Relaxed surfaces of EuCo5 (Cmcm)

Miller indices refer to the conventional cell with roughly a = 9.9 Å, b = 7.8 Å, c = 4.7 Å. A slab's termination, or an adsorbate's site, needn't be the most stable one. Unless it was free, the lattice is the bulk crystal's, which may come from another functional.

A (110) slab (20 Co and 4 Eu atoms, net moment 3.7 μB), relaxed in RPBE with the first 15 atoms held:
24
Lattice="4.7521 0 0 0 6.3248 0 0 0 26.9494" pbc="T T F"
Co 1.188 3.986 6.539
Co 3.564 4.709 6.928
Eu 1.188 0.472 7.72
Co 0.008 3.503 8.509
Co 2.368 3.503 8.509
Co 3.564 5.499 9.301
Co 3.564 1.635 9.437
Co 1.188 2.229 10.175
Co 1.188 4.753 10.208
Co 0 0.357 11.084
Co 2.376 0.357 11.084
Eu 3.564 3.477 11.777
Co 1.188 5.299 12.672
Co 3.564 6.173 13.101
Eu 1.188 1.671 13.997
Co 2.379 4.776 14.683
Co 4.749 4.776 14.683
Co 3.564 0.379 15.563
Co 3.564 2.913 15.62
Co 1.188 3.522 16.372
Co 1.188 6.046 16.367
Co 0.005 1.624 17.233
Co 2.371 1.624 17.233
Eu 3.564 4.802 17.915

A (110) slab with N added as an adsorbate (40 Co, 8 Eu and 1 N atoms, net moment 8.4 μB), relaxed in RPBE with the first 34 atoms held:
49
Lattice="4.7521 6.3248 0 -4.7521 6.3248 0 0 0 26.9494" pbc="T T F"
Eu -1.188 4.814 6.53
Eu 3.564 4.814 6.53
Co 0.005 1.636 7.212
Co -2.381 7.961 7.212
Co 0.005 7.961 7.212
Co 2.372 7.961 7.212
Co 1.188 3.533 8.073
Co -3.564 6.058 8.075
Co 1.188 6.058 8.075
Co 1.188 9.858 8.073
Co -1.188 2.926 8.826
Co -1.188 9.25 8.826
Co -1.188 6.715 8.882
Co 3.564 6.715 8.882
Co -2.376 4.79 9.76
Co 0 4.79 9.76
Co 2.376 4.79 9.76
Co 0 11.115 9.76
Eu 1.188 1.671 10.453
Eu 1.188 7.995 10.453
Co -1.188 6.173 11.348
Co 3.564 6.173 11.348
Co -3.564 5.299 11.777
Co 1.188 5.299 11.777
Eu -1.188 3.477 12.672
Eu -1.188 9.801 12.672
Co 0 0.357 13.366
Co -2.376 6.682 13.366
Co 0 6.682 13.366
Co 2.376 6.682 13.366
Co -3.564 4.753 14.242
Co 1.188 4.753 14.242
Co 1.188 2.229 14.274
Co 1.188 8.554 14.274
Co -1.188 1.637 15.005
Co -1.188 5.446 15.07
Co 3.565 5.478 15.123
Co -1.188 7.883 15.219
Co 2.36 3.525 15.947
Co 0.016 9.85 15.948
Co -2.372 3.487 15.952
Co -0.004 3.486 15.952
N -1.188 6.557 16.615
Eu -3.624 6.841 16.8
Eu 1.248 6.84 16.8
Co -1.188 4.894 17.47
Co -1.189 10.998 17.548
Co 1.16 3.977 17.915
Co 1.216 10.304 17.915

A (110) slab with N added as an adsorbate (40 Co, 8 Eu and 1 N atoms, net moment 21.4 μB), relaxed in RPBE with the first 30 atoms held:
49
Lattice="4.7521 6.3248 0 -4.7521 6.3248 0 0 0 26.9494" pbc="T T F"
Co 1.188 3.986 6.539
Co 1.188 10.311 6.539
Co -1.188 4.709 6.928
Co -1.188 11.034 6.928
Eu -3.564 6.797 7.72
Eu 1.188 6.797 7.72
Co -2.384 3.503 8.509
Co 0.008 3.503 8.509
Co 2.368 3.503 8.509
Co 0.008 9.828 8.509
Co -1.188 5.499 9.301
Co 3.564 5.499 9.301
Co -1.188 1.635 9.437
Co -1.188 7.96 9.437
Co 1.188 2.229 10.175
Co -3.564 4.753 10.208
Co 1.188 4.753 10.208
Co 1.188 8.554 10.175
Co 0 0.357 11.084
Co -2.376 6.682 11.084
Co 0 6.682 11.084
Co 2.376 6.682 11.084
Eu -1.188 3.477 11.777
Eu -1.188 9.801 11.777
Co -3.564 5.299 12.672
Co 1.188 5.299 12.672
Co -1.188 6.173 13.101
Co 3.564 6.173 13.101
Eu 1.188 1.671 13.997
Eu 1.188 7.995 13.997
Co -2.386 4.789 14.707
Co -0.019 4.758 14.658
Co 2.395 4.759 14.659
Co 0.009 11.113 14.707
Co -1.182 6.731 15.553
Co 3.558 6.731 15.553
Co -1.227 2.932 15.67
Co -1.15 9.257 15.67
Co 1.188 3.484 16.318
Co 1.187 5.987 16.311
Co -3.565 6.044 16.41
Co 1.188 9.828 16.438
Co 0.01 1.635 17.238
Co -2.386 7.959 17.238
Co -0.019 7.908 17.333
Co 2.395 7.909 17.332
Eu -1.027 4.901 17.969
Eu 3.4 4.904 17.97
N 1.189 6.683 18.044

A (110) slab with N added as an adsorbate (40 Co, 8 Eu and 1 N atoms, net moment 6.9 μB), relaxed in RPBE with the first 34 atoms held:
49
Lattice="4.7521 6.3248 0 -4.7521 6.3248 0 0 0 26.9494" pbc="T T F"
Eu -1.188 4.814 6.53
Eu 3.564 4.814 6.53
Co 0.005 1.636 7.212
Co -2.381 7.961 7.212
Co 0.005 7.961 7.212
Co 2.372 7.961 7.212
Co 1.188 3.533 8.073
Co -3.564 6.058 8.075
Co 1.188 6.058 8.075
Co 1.188 9.858 8.073
Co -1.188 2.926 8.826
Co -1.188 9.25 8.826
Co -1.188 6.715 8.882
Co 3.564 6.715 8.882
Co -2.376 4.79 9.76
Co 0 4.79 9.76
Co 2.376 4.79 9.76
Co 0 11.115 9.76
Eu 1.188 1.671 10.453
Eu 1.188 7.995 10.453
Co -1.188 6.173 11.348
Co 3.564 6.173 11.348
Co -3.564 5.299 11.777
Co 1.188 5.299 11.777
Eu -1.188 3.477 12.672
Eu -1.188 9.801 12.672
Co 0 0.357 13.366
Co -2.376 6.682 13.366
Co 0 6.682 13.366
Co 2.376 6.682 13.366
Co -3.564 4.753 14.242
Co 1.188 4.753 14.242
Co 1.188 2.229 14.274
Co 1.188 8.554 14.274
Co -1.176 1.65 14.997
Co -1.179 7.949 15.028
Co 3.583 5.463 15.122
Co -1.184 5.516 15.168
Co -2.361 3.506 15.914
Co 0.035 3.507 15.95
Co 2.393 3.503 15.904
Co 0.026 9.807 15.966
Eu 1.262 6.818 16.768
Eu -3.609 6.892 16.864
Co -1.155 4.719 17.499
Co 3.538 4.758 17.57
Co 1.239 4.004 17.892
Co 1.311 10.42 17.948
N 0.155 11.622 18.468
